Crystal record: Cu3BiSe4 (Pmn21)

The starting structure is a guess, made by putting other elements into another crystal's structure, and relaxing or resizing it with learned potentials.

r2SCAN: meta-GGA DFT (our DFT code), gave the structure
HSE06: hybrid DFT (our DFT code), at the r2SCAN geometry
PBEsol: plane-wave DFT (our DFT code), relaxed for itself
SevenNet-l3i5: machine-learned potential, relaxed for itself

Computing times, on virtual CPUs of a shared Intel Xeon server
Method | k-points | One run
r2SCAN (our DFT code) | 4×4×5 | 2.9 min on 2 CPUs
r2SCAN (VASP) | 4×4×5 | not given
PBEsol (our DFT code) | 4×4×5 | 2.3 min on 2 CPUs
OFR2 (VASP) | 4×4×5 | not given
r2SCAN+D3(BJ)+SOC (our DFT code) | 4×4×5 | 6 min on 6 CPUs
MS-PBEl (VASP) | 4×4×5 | not given
HSE06 (our DFT code) | 4×4×5 | 5.4 min on 12 CPUs
SevenNet-l3i5 | n/a | under 1 s on 1 CPU
One run is the wall time to compute the 16-atom cell from scratch, at fixed geometry with those k-points, plus any analysis of its bands, orbitals and charges, which differs between methods.

HSE06 tends to make a metal's bands too wide and its moments too large, so a GGA is often nearer to measurement. The density of states is a broadened average over interpolated bands, and can be 20% or more from the value at the Fermi level itself.

Property | Method and value
Formation energy (eV/atom) | r2SCAN gives −0.224, PBEsol gives −0.148, SevenNet-l3i5 gives −0.201
Volume per atom (Å³) | r2SCAN gives 23.34, PBEsol gives 22.71, SevenNet-l3i5 gives 23.91
Bulk modulus (GPa) | PBEsol gives 67, SevenNet-l3i5 gives 58
Density of states within 0.4 eV of E_F (states/eV per atom) | r2SCAN gives 0.62, HSE06 gives 0.46, PBEsol gives 0.60
Shear modulus (GPa) | PBEsol gives 14, SevenNet-l3i5 gives 10
Debye temperature from elasticity (K) | PBEsol gives 172, SevenNet-l3i5 gives 147
Highest phonon at Γ (cm⁻¹) | PBEsol gives 224, SevenNet-l3i5 gives 190

It has no band gap in r2SCAN, and the states at the Fermi level are mainly Se p and Cu d. It has none in HSE06 either.

At 0 K, PBEsol finds no imaginary vibration at the zone centre.

Orthorhombic, Pmn21 (No. 31), with a = 8.031 Å, b = 6.900 Å, c = 6.738 Å
Cu 2a (0, 0.176, 0.503), 4b (0.251, 0.332, 0.007)
Se 2a (0, 0.841, 0.582), 2a (0, 0.206, 0.150), 4b (0.278, 0.648, 0.155)
Bi 2a (0, 0.832, 0.001)